Relaxed surfaces of LiMoN2 (P63/mmc)

Miller indices refer to the conventional cell with roughly a = 2.9 Å, c = 10.4 Å. A slab's termination, or an adsorbate's site, needn't be the most stable one. Unless it was free, the lattice is the bulk crystal's, which may come from another functional.

A (0001) slab (4 Li, 4 Mo and 8 N atoms), relaxed in r2SCAN:
16
Lattice="2.8989 0 0 0 5.021 0 0 0 25.0223" pbc="T T F"
Li 0 4.951 7.642
N 1.449 0.749 8.632
N 0 3.337 8.703
Mo 0 1.717 9.794
Mo 1.449 4.161 9.969
N 1.449 0.841 11.049
N 0 3.332 11.147
Li 0 0.023 12.517
Li 1.449 2.487 12.505
N 1.449 4.199 13.875
N 0 1.669 13.973
Mo 0 3.371 15.054
Mo 1.449 0.793 15.228
N 1.449 4.195 16.319
N 0 1.762 16.39
Li 1.449 2.58 17.38

A (0001) slab (2 Li, 2 Mo and 4 N atoms), relaxed in r2SCAN with the first 4 atoms held:
8
Lattice="2.8989 0 0 -1.4494 2.5105 0 0 0 23.625" pbc="T T F"
N 0 1.674 9.717
Li 0 0 11.114
N 1.449 0.837 12.511
Mo 0 1.674 13.724
N 0 1.674 7.37
Mo 1.449 0.837 8.412
N 1.449 0.837 15.017
Li 0 0 15.922

A (10-14) slab (12 Li, 12 Mo and 24 N atoms, net moment 0.9 μB), relaxed in r2SCAN:
48
Lattice="2.8989 0 0 0 14.4873 0 0 0 24.834" pbc="T T F"
N 1.449 4.779 6.407
Mo 0 4.007 7.248
N 0 2.173 7.599
Li 0 8.17 7.854
N 0 12.417 7.962
Li 0 0.082 8.088
N 1.449 9.467 8.118
Mo 0 10.849 8.661
N 0 4.183 9.134
Mo 1.449 2.514 9.204
N 1.449 0.552 9.523
Li 1.449 5.775 9.728
N 0 7.431 9.832
Li 1.449 13.019 10
N 1.449 10.966 10.107
Mo 1.449 8.848 10.271
Mo 0 0.953 11.003
N 1.449 2.448 11.155
N 0 13.435 11.426
Li 0 4.044 11.509
N 0 9.121 11.647
Li 0 11.329 11.629
N 1.449 5.595 11.75
Mo 0 7.047 11.982
Mo 1.449 13.793 12.852
N 0 0.757 13.084
Li 1.449 9.511 13.205
N 1.449 11.719 13.187
Li 1.449 2.308 13.325
N 1.449 7.405 13.408
N 0 3.904 13.679
Mo 1.449 5.4 13.831
Mo 0 11.992 14.563
N 0 9.874 14.727
Li 0 7.821 14.834
N 1.449 13.409 15.002
Li 0 0.578 15.106
N 0 5.801 15.311
Mo 0 3.838 15.63
N 1.449 2.169 15.7
Mo 1.449 9.991 16.173
Li 1.449 6.27 16.746
N 0 11.373 16.716
N 1.449 8.423 16.872
Li 1.449 12.67 16.98
N 1.449 4.179 17.235
Mo 1.449 2.346 17.586
N 0 1.574 18.427

A (10-13) slab (20 Li, 20 Mo and 40 N atoms, net moment 0.7 μB), relaxed in r2SCAN:
80
Lattice="5.7977 0 0 1.4494 12.875 0 0 0 24.7607" pbc="T T F"
Li 0.559 3.033 7.288
N 2.945 7.331 7.39
N 5.853 7.333 7.389
N 1.88 1.541 7.648
N 4.873 1.542 7.6
Mo 1.497 6.543 8.235
Mo 4.398 6.628 8.291
Li 1.659 10.345 8.32
Li 4.56 10.35 8.319
N 3.109 11.694 8.358
N 6.006 11.687 8.366
Mo 2.904 0.341 8.493
Mo 5.815 0.335 8.503
N 1.461 4.706 8.688
N 4.401 4.785 8.764
Li 4.402 2.776 9.504
Li 1.574 2.714 9.637
N 1.466 0.672 10.004
N 4.351 0.676 9.984
N 1.502 6.839 10.115
N 4.403 6.907 10.153
Mo 2.951 5.247 10.272
Mo 5.846 5.25 10.278
N 1.586 10.076 10.376
N 4.485 10.075 10.378
Li 2.995 8.479 10.498
Li 5.902 8.475 10.497
Mo 3.002 11.563 10.526
Mo 5.891 11.561 10.518
N 2.959 3.353 10.887
N 5.852 3.352 10.88
Li 2.954 1.278 11.47
Li 5.831 1.286 11.459
N 1.541 12.045 11.86
N 4.443 12.043 11.87
Mo 1.501 3.9 12.291
Mo 4.398 3.9 12.287
N 2.949 5.395 12.273
N 5.851 5.395 12.277
Li 1.525 6.986 12.395
Li 4.424 6.986 12.395
N 2.997 8.577 12.513
N 5.899 8.576 12.517
Mo 1.55 10.071 12.5
Mo 4.45 10.071 12.503
N 1.51 1.925 12.931
N 4.405 1.927 12.921
Li 3.017 12.685 13.333
Li 5.894 12.692 13.321
N 2.996 10.618 13.911
N 5.889 10.617 13.905
Mo 2.957 2.41 14.273
Mo 5.846 2.409 14.264
Li 2.946 5.497 14.294
Li 5.854 5.492 14.293
N 1.466 3.895 14.415
N 4.364 3.896 14.412
Mo 3.003 8.721 14.513
Mo 5.897 8.724 14.519
N 4.445 7.064 14.637
N 1.548 7.133 14.675
N 0.135 0.424 14.788
N 3.048 0.42 14.808
Li 1.476 11.257 15.154
Li 4.445 11.195 15.29
N 4.447 9.185 16.027
N 1.589 9.266 16.104
Mo 1.582 0.762 16.288
Mo 4.494 0.758 16.297
N 2.845 2.283 16.426
N 5.741 2.278 16.433
Li 1.394 3.626 16.471
Li 4.29 3.622 16.472
Mo 4.45 7.342 16.499
Mo 1.553 7.429 16.556
N 6.957 12.43 17.146
N 3.962 12.426 17.194
N 2.995 6.637 17.402
N 5.903 6.638 17.399
Li 2.478 10.938 17.507

A (10-11) slab (20 Li, 20 Mo and 40 N atoms), relaxed in r2SCAN:
80
Lattice="5.7977 0 0 1.4494 10.7398 0 0 0 26.7847" pbc="T T F"
Li 1.462 0.005 6.897
N 2.876 1.913 7.059
N 1.1 4.128 7.428
N 5.811 7.952 7.358
N 2.93 8.67 7.624
N 5.818 1.176 7.681
Mo 1.387 2.608 8.123
Mo 4.149 1.721 8.363
Mo 4.347 7.774 8.47
Mo 1.465 7.858 8.484
Li 2.721 4.926 8.73
Li 5.76 4.983 8.746
N 3.288 0.469 9.352
N 4.288 6.118 9.5
N 5.524 2.847 9.618
N 2.734 3.021 9.599
N 1.447 6.203 9.589
Li 3.063 10.059 9.891
N 4.369 8.554 10.232
N 1.442 8.66 10.202
Li 5.802 9.938 10.214
Mo 5.796 7.146 10.78
Mo 2.887 7.161 10.802
Li 4.264 4.492 11.034
Mo 2.924 1.618 11.075
Li 1.503 4.537 11.108
Mo 5.787 1.988 11.258
N 1.453 0.438 11.573
N 4.447 0.432 11.703
N 2.887 5.588 12.083
N 5.795 5.59 12.08
N 1.409 2.801 12.219
N 4.294 2.799 12.212
Li 4.325 9.482 12.321
Li 1.486 9.558 12.252
N 2.88 7.986 12.655
N 5.796 8.001 12.655
Mo 1.428 6.604 13.177
Mo 4.354 6.604 13.172
Li 2.913 3.859 13.355
Li 5.784 3.947 13.43
Mo 1.471 1.201 13.608
Mo 4.343 1.202 13.613
N 4.35 10.545 14.13
N 1.469 10.559 14.129
Li 2.862 8.987 14.533
Li 5.821 9.064 14.464
N 1.49 5.005 14.566
N 4.402 5.006 14.573
N 2.901 2.215 14.705
N 5.81 2.218 14.702
N 4.249 7.374 15.082
N 1.446 7.367 15.211
Mo 2.91 5.818 15.527
Li 1.395 3.269 15.677
Mo 5.772 6.188 15.71
Li 4.432 3.314 15.751
Mo 5.809 0.645 15.983
Mo 2.901 0.66 16.004
Li 4.344 8.607 16.571
N 2.907 9.885 16.582
N 5.777 9.992 16.553
Li 1.285 8.486 16.894
N 1.452 1.603 17.196
N 5.962 4.784 17.186
N 3.173 4.959 17.166
N 4.409 1.687 17.285
N 5.408 7.337 17.432
Li 2.936 2.823 18.039
Li 5.976 2.879 18.054
Mo 4.349 0.032 18.314
Mo 2.883 10.687 18.301
Mo 4.548 6.084 18.422
Mo 1.512 5.197 18.662
N 2.878 6.63 19.104
N 1.418 9.875 19.16
N 1.799 3.678 19.357
N 4.335 10.594 19.427
N 5.821 5.893 19.726
Li 1.437 7.801 19.888

A (10-12) slab (20 Li, 20 Mo and 40 N atoms), relaxed in r2SCAN:
80
Lattice="5.7977 0 0 0 11.5867 0 0 0 26.3495" pbc="T T F"
N 1.442 1.364 7.112
N 4.285 5.454 7.905
N 1.427 6.908 8.122
Mo 0.082 0.72 8.298
Mo 2.799 0.718 8.296
N 4.341 10.97 8.305
N 1.445 10.831 8.604
Li 3.042 9.404 8.734
Li 5.652 9.467 8.703
Li 4.306 3.677 8.908
Mo 2.987 6.2 8.896
N 4.374 7.785 8.912
Li 1.36 3.437 9.004
Mo 5.665 6.495 9.025
N 4.341 1.664 9.249
N 1.44 1.529 9.625
N 2.79 4.472 9.933
N 0.004 4.537 9.956
Mo 1.446 11.325 10.601
Mo 4.346 11.328 10.597
N 2.934 9.873 10.791
N 5.765 9.877 10.793
N 2.914 6.67 10.94
Li 2.879 2.467 11.025
Li 5.782 2.475 11.034
N 0.075 6.727 10.984
Li 4.37 8.306 10.993
Li 1.498 8.317 11.129
Mo 1.436 5.222 11.27
Mo 4.333 5.236 11.318
N 2.936 0.527 11.82
N 5.759 0.526 11.82
N 1.439 3.39 12.248
N 4.34 3.42 12.206
Mo 0.011 10.292 12.855
Mo 2.893 10.296 12.855
N 1.456 8.824 13.068
N 4.348 8.816 13.089
Li 1.449 1.442 13.175
Li 4.348 1.442 13.175
Li 0.005 7.244 13.169
Li 2.894 7.226 13.181
N 1.443 5.646 13.282
N 4.349 5.654 13.26
Mo 0.006 4.174 13.495
Mo 2.888 4.179 13.494
N 1.46 11.08 14.102
N 4.357 11.05 14.143
N 2.938 2.357 14.53
N 5.761 2.356 14.529
Mo 4.364 9.234 15.031
Mo 1.463 9.248 15.08
Li 1.401 6.153 15.221
Li 0.02 0.416 15.325
Li 2.915 0.409 15.316
Li 4.327 6.165 15.357
N 2.824 7.743 15.365
N 5.783 7.8 15.409
N 2.931 4.594 15.557
N 5.762 4.597 15.558
Mo 1.452 3.145 15.749
Mo 4.351 3.142 15.752
N 2.894 9.933 16.393
N 0.109 9.999 16.416
N 1.459 1.355 16.725
N 4.355 1.22 17.1
Mo 3.031 7.975 17.325
Li 1.538 11.033 17.346
N 4.323 6.685 17.437
Li 4.391 10.793 17.441
Mo 5.71 8.27 17.453
Li 3.045 5.003 17.647
Li 5.654 5.066 17.615
N 1.454 3.639 17.746
N 4.355 3.5 18.045
Mo 0.1 2.166 18.053
Mo 2.817 2.163 18.052
N 1.471 7.562 18.228
N 4.411 9.016 18.444
N 1.457 1.519 19.237
